Relaxed surfaces of CsAsTe2 (P21/c)

Miller indices refer to the conventional cell with roughly a = 8.1 Å, b = 10.7 Å, c = 7.9 Å, beta = 102.6°. A slab's termination, or an adsorbate's site, needn't be the most stable one. Unless it was free, the lattice is the bulk crystal's, which may come from another functional.

A (110) slab (8 As, 8 Cs and 16 Te atoms), relaxed in r2SCAN+rVV10:
32
Lattice="7.7492 0 0 -1.6296 12.9358 0 0 0 27.3345" pbc="T T F"
Te 6.385 7.889 8.282
Cs 4.131 1.504 8.463
Cs 2.571 8.374 9.006
Te 0.159 2.056 9.17
As 6.303 5.554 9.263
Te 0.654 11.552 10.143
Te 4.479 11.644 10.082
As 2.225 3.882 10.205
Te 0.598 5.766 11.001
As 0.499 0.289 11.063
Te 4.395 5.705 11.088
As 2.732 11.824 12.04
Cs 6.293 8.964 12.107
Te 2.648 2.275 12.181
Cs 6.453 2.982 12.895
Te 2.391 9.44 13.038
Te 4.959 12.195 14.297
Cs 2.527 5.718 14.439
Te 6.332 6.424 15.154
Cs 1.057 12.671 15.228
As 4.618 9.811 15.294
Te 4.585 2.994 16.246
Te 0.633 2.933 16.334
As 0.732 8.41 16.272
As 6.755 4.817 17.129
Te -1.052 10.083 17.191
Te 2.871 9.991 17.252
As 2.677 3.145 18.071
Te 1.071 6.643 18.164
Cs 6.409 0.325 18.328
Cs 4.849 7.195 18.871
Te 2.595 0.81 19.052

A (10-2) slab (12 As, 12 Cs and 24 Te atoms), relaxed in r2SCAN+rVV10:
48
Lattice="10.5528 0 0 0 15.6222 0 0 0 26.7801" pbc="T T F"
Te 2.516 0.371 8.201
Te 2.761 8.182 8.201
Te 4.696 4.115 8.92
Te 0.58 11.926 8.92
Cs 1.019 4.604 9.026
Cs 4.257 12.416 9.026
As 6.777 2.711 9.236
As 9.052 10.522 9.236
Cs 6.021 7.471 10.082
Cs 9.808 15.282 10.082
As 3.308 1.297 10.392
As 1.968 9.109 10.392
Te 5.92 0.66 10.755
Te 9.909 8.471 10.755
Te 8.145 4.194 10.976
Te 7.684 12.006 10.976
Te 2.568 6.958 11.951
Te 2.709 14.769 11.951
As 8.88 2.065 12.637
Te 0.821 2.775 12.623
As 6.95 9.876 12.637
Te 4.455 10.586 12.623
Cs 4.677 3.831 12.773
Cs 0.599 11.642 12.773
Cs 9.954 6.223 14.008
Cs 5.876 14.034 14.008
As 1.673 0.178 14.143
As 3.603 7.989 14.143
Te 6.098 7.279 14.157
Te 9.732 15.09 14.157
Te 7.844 3.096 14.829
Te 7.985 10.907 14.829
Te 2.869 5.86 15.804
Te 2.408 13.671 15.804
Te 4.632 1.583 16.025
Te 0.644 9.394 16.025
As 7.244 0.946 16.389
As 8.585 8.757 16.389
Cs 0.745 2.583 16.698
Cs 4.532 10.394 16.698
As 1.501 7.343 17.544
As 3.776 15.154 17.544
Cs 6.295 5.45 17.754
Cs 9.534 13.261 17.754
Te 9.973 5.939 17.86
Te 5.857 13.75 17.86
Te 8.037 1.872 18.579
Te 7.792 9.683 18.579

A (210) slab (12 As, 12 Cs and 24 Te atoms), relaxed in r2SCAN+rVV10:
48
Lattice="7.7492 0 0 -1.6296 22.3925 0 0 0 28.2709" pbc="T T F"
Cs 4.178 18.383 8.378
Te 2.34 15.16 9.245
Te 6.173 15.234 9.199
Te 0.203 18.74 9.178
Te 0.272 2.257 9.804
As -1.449 22.136 10.153
As 0.517 16.546 10.548
Cs 4.218 2.599 10.607
Cs 0.252 12.328 10.742
As 2.274 20.264 10.666
As 4.39 14.996 11.128
Te 4.073 12.461 11.614
Cs 4.054 8.695 11.841
Te 0.641 21.948 11.832
Te 4.4 21.84 11.971
Te 2.674 18.227 12.197
Te 2.25 5.42 12.465
Te 6.133 5.543 12.454
Te 0.142 9.104 12.674
Cs -1.252 18.769 13.038
Te 6.608 14.832 13.558
Cs 0.144 2.379 13.75
As 0.49 6.797 13.827
As 6.264 12.273 13.92
As 4.346 5.173 14.351
As 2.371 10.648 14.443
Cs 2.716 15.067 14.521
Te 4.001 2.613 14.713
Cs 2.483 21.068 15.233
Te 2.719 8.341 15.597
Te 4.476 11.902 15.817
Te 0.611 12.025 15.806
Te -1.443 21.61 16.074
Te 4.58 17.998 16.3
Cs 6.555 8.75 16.429
Te 0.59 17.89 16.439
Te 6.537 4.984 16.657
As 6.219 2.449 17.143
Cs 2.608 5.117 17.529
As -1.043 19.574 17.605
As 2.343 0.899 17.723
Cs 6.392 14.847 17.664
As 2.68 17.702 18.118
Te 2.588 15.188 18.467
Te 0.52 2.286 19.026
Te 4.437 2.211 19.072
Te 1.028 21.098 19.093
Cs 4.802 21.455 19.893

A (210) slab (20 As, 20 Cs and 40 Te atoms), relaxed in r2SCAN+rVV10:
80
Lattice="7.7492 0 0 -1.6296 22.3925 0 0 0 35.3225" pbc="T T F"
Cs 4.169 18.441 8.346
Te 2.306 15.193 9.104
Te 6.163 15.282 9.099
Te 0.2 18.806 9.172
Te 0.304 2.294 9.911
As -1.415 22.17 10.226
As 0.517 16.561 10.461
Cs 0.241 12.307 10.572
Cs 4.235 2.603 10.726
As 2.28 20.299 10.675
As 4.37 15.007 11.006
Te 4.051 12.451 11.42
Cs 4.063 8.637 11.854
Te 0.649 21.916 11.934
Te 4.424 21.832 12.022
Te 2.718 18.21 12.123
Te 2.237 5.397 12.637
Te 6.11 5.522 12.606
Te 0.135 9.063 12.642
Cs -1.213 18.741 13.067
Te 6.545 14.839 13.366
As 6.169 12.282 13.675
Cs 0.17 2.346 13.844
As 0.492 6.831 13.954
As 2.286 10.62 14.253
Cs 2.657 15.094 14.389
As 4.349 5.195 14.522
Te 4.004 2.618 14.828
Cs 2.506 20.989 15.278
Te 0.57 12.092 15.55
Te 2.666 8.416 15.598
Te 4.434 11.943 15.595
Te -1.438 21.408 16.16
Te 4.526 17.925 16.337
Te 0.666 17.805 16.398
Cs 6.516 8.853 16.517
Te 6.54 4.926 16.787
As 6.159 2.36 17.039
Cs 6.345 14.795 17.538
As 2.287 0.643 17.663
As -1.056 19.302 17.66
Cs 2.635 5.15 17.784
As 2.821 17.585 18.283
Te 2.44 15.019 18.535
Cs 2.464 11.092 18.805
Te 0.565 2.14 18.924
Te 4.454 2.019 18.986
Te 1.039 20.929 19.162
Te 4.546 8.002 19.727
Te 6.314 11.529 19.724
Te 0.66 7.853 19.773
Cs 4.845 21.348 20.045
Te 4.976 17.327 20.494
As 4.631 14.75 20.8
Cs 6.323 4.851 20.934
As 6.694 9.325 21.07
As 0.739 13.114 21.369
Cs 1.061 17.598 21.479
As 2.811 7.663 21.648
Te 2.435 5.106 21.957
Cs 2.444 1.204 22.256
Te 1.096 10.882 22.681
Te 2.87 14.423 22.717
Te -1.006 14.548 22.685
Te 6.262 1.735 23.2
Te 2.927 20.505 23.301
Te -1.048 20.421 23.388
Cs 4.917 11.308 23.468
Te 4.929 7.494 23.903
As 4.61 4.938 24.317
Cs 4.746 17.342 24.597
As 5.071 22.039 24.648
Cs 0.99 7.638 24.751
As 0.714 3.384 24.861
As 1.016 20.167 25.097
Te 0.927 17.651 25.411
Te 1.031 1.138 26.15
Te 2.817 4.663 26.224
Te 6.674 4.752 26.219
Cs 4.811 1.504 26.977

A (100) slab (8 As, 8 Cs and 16 Te atoms), relaxed in r2SCAN+rVV10:
32
Lattice="7.7492 0 0 0 10.5528 0 0 0 28.6303" pbc="T T F"
Te 3.894 2.591 8.028
Te 0.02 2.685 8.028
Cs 5.728 5.926 8.393
Cs 1.853 9.903 8.393
Te 1.795 6.054 9.225
Te 5.669 9.775 9.225
As 5.983 1.768 9.726
As 2.108 3.509 9.726
As 3.926 7.007 11.288
As 0.051 8.822 11.288
Te 0.431 0.78 11.874
Te 4.306 4.497 11.874
Cs 4.286 0.677 12.873
Cs 0.411 4.599 12.873
Te 6.075 7.836 12.978
Te 2.2 7.994 12.978
Te 2.29 2.559 15.652
Te 6.164 2.717 15.652
Cs 4.079 5.954 15.757
Cs 0.204 9.875 15.757
Te 0.184 6.056 16.756
Te 4.059 9.773 16.756
As 4.439 1.731 17.342
As 0.564 3.546 17.342
As 2.382 7.044 18.904
As 6.256 8.785 18.904
Te 6.57 0.778 19.405
Te 2.695 4.499 19.405
Cs 2.637 0.649 20.237
Cs 6.511 4.627 20.237
Te 4.47 7.867 20.602
Te 0.596 7.962 20.602

A (120) slab (12 As, 12 Cs and 24 Te atoms), relaxed in r2SCAN+rVV10 with the first 24 atoms held:
48
Lattice="7.7492 0 0 -3.2591 18.3099 0 0 0 31.0743" pbc="T T F"
Te 6.562 4.594 12.502
Te 4.514 8.815 13.095
Cs 2.64 5.379 13.165
Te 0.64 8.735 13.208
As -1.074 10.691 13.409
Te 1.058 12.873 13.743
As 6.179 2.631 14.182
Cs 4.885 13.761 14.26
Cs 0.836 16.84 14.791
As 2.801 9.661 14.87
Te -3.086 17.728 15.309
As 2.305 1.601 15.643
Te 0.591 3.557 15.844
Cs 6.34 6.913 15.887
Te 4.466 3.477 15.957
Te 2.418 7.698 16.55
Te 4.933 10.708 16.814
Te 2.885 14.929 17.407
Cs 1.011 11.493 17.477
Te -0.99 14.849 17.52
As -2.703 16.805 17.721
Te 2.688 0.677 18.055
As 4.55 8.745 18.494
Cs 6.515 1.565 18.572
Te -2.96 16.912 8.259
Te 5.984 2.908 8.698
Cs 0.993 17.781 8.73
As 4.702 15.016 9.938
Cs 2.482 10.782 10.546
As 4.694 3.665 10.686
Te -1.441 11.665 11.023
Cs 0.122 0.948 11.331
As 0.673 13.775 11.351
Te -0.979 15.799 11.46
Te 2.803 15.762 11.639
Te 3.998 1.616 12.229
Cs 2.43 4.531 19.136
As 1.003 15.603 19.164
Te 6.272 5.449 19.536
As 0.688 7.814 19.858
Te -1.08 9.688 20.213
Te 2.821 9.531 20.329
Cs 4.747 13.073 20.272
Te 0.938 13.648 20.769
Te 0.69 2.548 21.777
As -0.667 4.633 21.924
Te 1.112 6.732 22.214
Cs 4.963 7.372 22.691

A (111) slab (12 As, 12 Cs and 24 Te atoms), relaxed in r2SCAN+rVV10:
48
Lattice="11.9972 0 0 6.0578 11.6067 0 0 0 29.8598" pbc="T T F"
Te 12.772 6.742 8.134
Te 12.396 3.006 8.532
Te 15.062 9.967 9.164
As 15.004 7.437 9.328
As 12.195 5.014 10.15
Te 9.635 5.668 10.267
Cs 6.511 8.271 10.406
Te 8.46 11.525 10.393
As 12.127 1.089 10.456
Cs 8.757 1.892 10.544
Cs 11.4 9.279 10.601
Cs 3.526 3.372 10.911
Te 14.498 7.154 11.976
As 14.587 9.821 12.412
Te 12.043 2.787 12.463
Te 6.756 4.676 12.472
Te 16.943 10.596 12.896
Te 6.007 0.809 13.003
As 9.209 5.503 12.954
Te 9.119 8.034 13.51
Cs 2.246 0.171 14.329
As 6.265 2.843 14.621
Te 3.848 3.847 14.827
Cs 12.296 5.781 14.927
Cs 5.522 7.372 14.933
Te 13.97 9.306 15.033
As 11.553 10.311 15.238
Cs 9.514 1.376 15.531
Te 8.699 5.119 16.35
Te 5.754 0.738 16.857
As 8.609 7.65 16.906
Te 12.873 2.558 16.964
As 3.232 3.333 17.448
Te 11.062 8.478 17.387
Te 5.775 10.367 17.397
Te 3.32 5.999 17.884
Cs 14.292 9.781 18.949
Cs 6.418 3.874 19.259
Cs 9.062 11.262 19.316
As 11.63 0.458 19.404
Te 9.359 1.628 19.467
Cs 11.307 4.883 19.453
Te 8.183 7.486 19.593
As 5.623 8.14 19.709
As 14.812 5.716 20.532
Te 2.756 3.187 20.695
Te 5.422 10.147 21.327
Te 5.046 6.412 21.726

A (111) slab (20 As, 20 Cs and 40 Te atoms), relaxed in r2SCAN+rVV10:
80
Lattice="11.9972 0 0 6.0578 11.6067 0 0 0 38.6471" pbc="T T F"
Te 12.769 6.741 8.149
Te 12.321 2.981 8.587
Te 15.084 9.99 9.187
As 15.001 7.453 9.333
As 12.185 5.028 10.174
Te 9.653 5.751 10.31
Cs 8.694 2.014 10.417
Cs 6.523 8.223 10.362
Te 8.415 11.526 10.432
As 12.064 1.062 10.524
Cs 11.411 9.327 10.626
Cs 3.487 3.383 10.971
Te 14.466 7.185 11.968
As 14.656 9.844 12.394
Te 11.953 2.791 12.502
Te 6.731 4.734 12.512
Te 17.055 10.442 12.938
Te 6.057 0.818 12.954
As 9.191 5.458 13.006
Te 9.13 8.011 13.583
Cs 2.3 0.216 14.34
As 6.16 2.784 14.664
Te 3.753 3.778 14.831
Cs 12.342 5.818 14.926
Te 14.007 9.319 15.019
Cs 5.396 7.242 15.09
As 11.581 10.293 15.213
Cs 9.473 1.335 15.333
Te 8.768 5.094 16.277
As 8.646 7.661 16.609
Te 5.733 0.718 16.848
Te 12.755 2.599 16.974
Te 11.025 8.53 17.318
Te 6.053 10.437 17.362
As 3.136 3.424 17.626
Te 15.001 6.009 17.997
Cs 14.37 9.787 18.906
As 12.074 0.76 19.118
Te 9.672 1.759 19.239
Cs 6.401 3.928 19.203
Cs 11.298 5.201 19.444
Te 8.028 7.371 19.408
As 5.626 8.369 19.529
Cs 9.388 10.949 19.741
Te 2.699 3.121 20.65
As 14.564 5.705 21.021
Te 6.674 0.6 21.329
Te 5.707 10.299 21.285
Te 4.945 6.53 21.673
Te 11.967 8.411 21.799
As 9.054 1.468 22.038
Te 8.931 4.035 22.371
Cs 8.226 7.795 23.315
As 12.176 10.443 23.434
Cs 12.304 1.887 23.557
Te 9.75 11.418 23.628
Cs 5.358 3.312 23.721
Te 13.947 5.352 23.816
As 11.54 6.345 23.983
Cs 15.4 8.914 24.307
Te 8.57 1.118 25.064
As 8.509 3.672 25.641
Te 11.643 8.312 25.693
Te 6.703 10.294 25.709
Te 10.969 4.396 26.135
Te 5.747 6.338 26.145
As 9.101 10.892 26.253
Te 3.234 1.944 26.679
Cs 14.213 5.747 27.676
Cs 12.347 11.409 28.021
As 5.635 8.068 28.123
Cs 9.005 7.116 28.23
Te 15.342 9.211 28.215
Cs 11.177 0.907 28.285
Te 8.047 3.379 28.337
As 5.515 4.102 28.473
As 2.698 1.676 29.314
Te 8.674 10.747 29.46
Te 5.379 6.148 30.06
Te 4.931 2.388 30.498

A (120) slab (12 As, 12 Cs and 24 Te atoms), relaxed in r2SCAN+rVV10:
48
Lattice="7.7492 0 0 -3.2591 18.3099 0 0 0 29.0519" pbc="T T F"
Te 2.989 3.084 8.342
Te -2.896 17.036 8.31
Cs 1.06 17.781 8.64
Te 6.785 3.429 8.654
Te 1.628 6.71 9.708
Cs 5.635 7.194 9.832
As 4.744 15.024 9.858
As 1.23 4.208 10.013
As 4.751 3.666 10.375
Cs 2.208 10.64 10.415
Te -1.587 11.647 11.006
Te -0.896 15.773 11.339
As 0.794 13.767 11.425
Cs 0.486 0.961 11.453
Te 2.803 15.751 11.543
Te 4.411 1.644 11.954
Te 6.78 4.849 12.684
Te 0.427 8.757 13.139
Te 4.301 8.969 13.082
Cs 2.844 5.314 13.222
As -1.272 10.719 13.416
Te 1.049 12.87 13.83
As 6.519 2.741 14.171
Cs 4.85 13.858 14.221
Cs 0.871 16.744 14.831
As 2.461 9.55 14.881
Te -3.077 17.731 15.222
As 2.503 1.572 15.636
Cs 6.136 6.978 15.83
Te 0.804 3.535 15.913
Te 4.679 3.322 15.97
Te 2.2 7.443 16.368
Te 4.569 10.647 17.098
Te 2.918 14.851 17.509
Cs 0.745 11.331 17.599
As -2.823 16.834 17.627
Te -1.132 14.829 17.713
Te 2.818 0.645 18.046
Cs 6.772 1.651 18.637
As 4.229 8.626 18.677
As 0.001 8.084 19.038
Cs 3.345 5.097 19.22
As 0.977 15.577 19.194
Te -0.398 5.581 19.344
Te 2.195 8.862 20.398
Cs 4.661 12.821 20.412
Te 5.991 9.208 20.71
Te 0.868 13.565 20.742

A (120) slab (20 As, 20 Cs and 40 Te atoms), relaxed in r2SCAN+rVV10:
80
Lattice="7.7492 0 0 -3.2591 18.3099 0 0 0 37.6758" pbc="T T F"
Te -2.872 17.123 8.328
Te 2.844 3.069 8.385
Cs 1.102 17.864 8.607
Te 6.655 3.412 8.695
Te 1.518 6.697 9.708
As 4.692 15.011 9.737
Cs 5.544 7.205 9.795
As 1.093 4.207 10.064
As 4.611 3.698 10.389
Cs 2.284 10.533 10.509
Te -1.493 11.528 10.98
Te -0.865 15.7 11.108
As 0.802 13.674 11.333
Cs 0.387 0.936 11.529
Te 2.797 15.701 11.478
Te 4.271 1.688 11.987
Te 6.625 4.897 12.704
Te 4.436 8.87 13.171
Cs 2.706 5.408 13.291
Te 0.537 8.735 13.31
As -1.171 10.706 13.439
Te 1.064 12.876 13.775
Cs 4.912 13.862 14.108
As 6.292 2.768 14.157
Cs 0.854 16.861 14.667
As 2.657 9.672 14.918
Te -3.081 17.73 15.219
As 2.336 1.595 15.621
Te 0.627 3.549 15.889
Te 4.519 3.42 15.973
Cs 6.29 6.944 16.011
Te 2.362 7.734 16.645
Te 4.9 10.745 16.872
Te 2.885 14.908 17.302
Te -0.964 14.848 17.405
Cs 0.978 11.486 17.568
As -2.723 16.754 17.623
Te 2.708 0.647 18.008
Cs 6.525 1.515 18.568
As 4.521 8.788 18.552
Cs 2.455 4.694 19.108
As 1.2 15.731 19.124
Te 6.273 5.562 19.668
As 0.694 7.765 20.053
Cs 4.743 13.034 20.107
Te -1.064 9.671 20.27
Te 2.836 9.612 20.374
Te 0.821 13.774 20.804
Te 3.359 16.786 21.031
Te 4.461 2.79 21.703
Cs -0.569 17.575 21.664
Te 0.604 2.661 21.786
As 6.644 4.614 22.055
Te 1.053 6.79 22.456
As 3.064 14.847 22.758
Cs 4.867 7.659 23.009
As 2.688 3.441 23.519
Cs 0.809 10.657 23.568
Te 4.657 11.643 23.901
As -0.858 13.813 24.237
Cs 6.274 0.801 24.385
Te -2.566 15.784 24.366
Te 1.285 15.65 24.504
Te 2.355 1.313 24.971
Te 4.709 4.522 25.689
Cs 0.844 5.274 26.147
Te 2.924 8.818 26.198
As 4.919 10.846 26.343
Te -1.163 8.82 26.568
Te -0.536 12.991 26.696
Cs 3.437 13.986 27.167
As 4.369 2.511 27.286
As 0.137 2.002 27.612
As 1.029 9.508 27.939
Cs 0.177 17.314 27.88
Te 4.203 17.823 27.968
Te 2.325 2.797 28.98
Cs 4.619 6.655 29.069
Te 6.136 3.14 29.29
Te 0.844 7.397 29.348

A (12-1) slab (12 As, 12 Cs and 24 Te atoms), relaxed in r2SCAN+rVV10:
48
Lattice="9.6655 0 0 -0.147 15.9773 0 0 0 29.9828" pbc="T T F"
Cs 7.08 6.986 8.44
Te 7.94 14.315 8.478
Te 5.961 10.314 9.514
As 6.582 3.769 9.793
As 8.445 0.208 10.098
Te 5.985 1.274 10.345
Te 9.071 4.065 10.736
Cs 9.35 11.716 10.871
Cs 5.021 13.527 11.028
Te 5.229 5.173 11.429
Te 8.536 8.079 11.682
As 5.667 9.192 11.787
Cs 2.678 2.292 12.185
Te 2.962 10.072 12.443
Te 8.253 15.005 12.501
As 8.457 5.739 12.719
Te 1.36 5.645 13.472
As 1.18 15.187 13.535
Te 6.542 10.86 13.664
Cs 7.12 2.42 13.843
As 3.821 11.859 14.12
Te 1.002 12.744 14.412
Te 4.205 15.526 14.553
Cs 4.807 7.357 14.77
Cs 0.099 9.049 15.213
Te 0.701 0.881 15.43
Te 3.904 3.662 15.571
As 1.085 4.547 15.863
Cs 7.452 13.987 16.14
Te 8.03 5.547 16.319
As 3.726 1.219 16.448
Te 3.546 10.762 16.511
As 6.115 10.668 17.264
Te 6.319 1.401 17.482
Te 1.945 6.334 17.54
Cs 2.229 14.114 17.798
As 8.905 7.215 18.196
Te 6.036 8.328 18.3
Te 9.343 11.234 18.554
Cs 9.551 2.879 18.954
Cs 5.222 4.69 19.112
Te 5.501 12.342 19.247
Te 8.586 15.133 19.637
As 6.274 0.221 19.885
As 7.99 12.638 20.189
Te 8.61 6.092 20.468
Te 6.632 2.092 21.505
Cs 7.492 9.421 21.543

A (130) slab (16 As, 16 Cs and 32 Te atoms), relaxed in r2SCAN+rVV10 with the first 34 atoms held:
64
Lattice="7.7492 0 0 2.8605 24.8016 0 0 0 32.5841" pbc="T T F"
As 4.43 5.801 12.974
As 2.92 23.561 13.518
Cs 7.969 3.272 14.453
As 6.675 13.333 14.54
Te 8.807 15.54 14.489
Te 4.514 11.43 14.557
Te 6.562 7.171 14.706
Te 8.389 11.371 14.682
Cs 4.885 16.504 14.844
Cs 8.585 19.629 14.832
Te 4.047 4.161 14.97
Te 5.081 24.761 14.994
As 6.795 22.8 15.136
Te 8.956 24.702 15.119
Cs 2.64 8.059 15.223
Te 4.663 20.593 15.187
As 2.801 12.572 16.158
As 6.179 5.53 16.702
Cs 6.34 10.043 17.637
Te 2.885 18.201 17.74
As 5.046 20.103 17.723
Te 7.178 22.31 17.673
Te 4.933 13.941 17.89
Te 6.759 18.142 17.865
Cs 4.095 1.598 18.015
Cs 3.256 23.275 18.028
Te 8.34 6.73 18.177
Te 2.418 10.931 18.153
As 2.305 4.769 18.319
Te 4.466 6.671 18.303
Te 7.922 2.562 18.37
Cs 8.76 14.829 18.406
As 8.92 19.342 19.341
As 4.55 12.3 19.885
Te 2.84 22.887 8.099
Te 4.804 18.599 8.403
Cs 8.765 19.544 8.687
As 9.261 23.988 9.884
As 4.713 16.993 10.357
Cs 4.661 21.414 11.058
Te 5.773 4.684 11.235
Te 0.494 0.428 11.56
Cs 2.484 12.919 11.699
Te 6.79 18.02 11.708
Te 8.536 22.238 11.758
Te 2.81 18.013 11.912
Cs 4.316 1.276 12.012
Te 6.308 13.874 12.022
As 8.447 16.016 11.975
Te 2.747 4.283 20.839
As 0.953 2.151 20.878
Cs 4.835 16.974 20.934
Te 2.325 0.082 20.994
Cs 2.46 8.351 21.219
Cs 6.61 5.204 21.304
Te 8.833 17.799 21.33
As 8.458 11.675 21.398
Te 6.662 13.556 21.422
Te 6.312 9.234 21.49
Te 2.838 13.435 21.55
Te 8.878 11.021 23.906
As 7.142 8.874 23.978
Te 0.811 6.832 24.197
Cs 4.979 11.683 24.265

A (231) slab (20 As, 20 Cs and 40 Te atoms), relaxed in r2SCAN+rVV10 with the first 32 atoms held:
80
Lattice="14.3103 0 0 -3.4131 18.3763 0 0 0 29.6233" pbc="T T F"
Cs 9.971 15.148 12.843
As 10.081 6.271 12.935
As 7.106 9.329 12.916
Te 7.979 11.787 12.889
Te 2.441 15.588 13.034
Te 12.176 0.619 13.258
Te 0.656 10.532 13.336
Cs 4.778 1.084 13.567
Cs 5.511 6.143 13.73
Te 12.423 6.608 14.039
Te 6.22 15.071 13.961
Te 4.435 10.016 14.263
As 0.209 0.956 14.362
Te -1.103 13.817 14.408
As -0.229 16.274 14.381
Cs 11.216 10.455 14.454
Te 8.079 0.017 15.215
Cs 10.07 3.379 15.17
As 3.792 15.937 15.242
As 6.767 12.878 15.261
Te 2.541 3.819 15.361
Te 8.862 7.227 15.584
Te -2.658 17.139 15.663
Cs 1.465 7.691 15.894
Cs 2.197 12.751 16.056
Te 6.32 3.302 16.287
Te 9.11 13.215 16.365
Te 1.121 16.623 16.589
Te 13.306 2.048 16.734
As -0.13 4.505 16.708
As 11.205 7.564 16.688
Cs 7.902 17.063 16.78
Cs 2.331 1.937 8.395
Te 9.164 2.006 8.544
Te 1.055 5.616 8.628
Te 12.852 1.771 9.279
Cs 7.451 5.961 9.302
As 6.686 2.548 9.637
Te 5.539 0.288 9.773
As 3.202 6.206 9.859
Te 11.113 5.212 10.467
Cs -1.044 8.474 10.467
As 10.434 2.701 10.699
Te 5.737 9.081 10.728
As 9.822 18.175 10.875
Te 4.009 4.008 10.985
Te 11.997 12.15 11.013
Cs 4.586 12.795 11.342
Cs 5.306 17.839 11.398
Te 9.457 8.414 11.567
Te -2.03 18.254 11.664
Te 7.807 3.18 11.971
Cs 0.219 3.884 11.974
Te 2.217 7.285 12.138
As 3.108 9.72 12.061
As -0.134 12.77 12.134
As 7.109 1.065 17.489
Te 4.758 6.549 17.485
As 3.867 4.114 17.562
Cs 6.757 9.95 17.65
Te -0.831 10.654 17.653
Te 5.592 13.956 17.96
Te 11.829 5.421 18.057
Cs -1.743 14.371 18.226
Cs 2.39 1.04 18.281
Te 9.289 1.684 18.611
Te 2.967 9.826 18.638
As 8.051 14.036 18.748
Te 1.238 4.753 18.895
As 10.852 11.133 18.925
Cs 8.019 5.36 19.157
Te 10.173 8.623 19.157
As 3.773 7.628 19.764
Te 1.436 13.546 19.85
As 0.289 11.286 19.986
Cs -0.476 7.874 20.321
Te 8.434 12.063 20.344
Te 5.921 8.219 20.996
Te -2.189 11.828 21.079
Cs 4.645 11.897 21.229
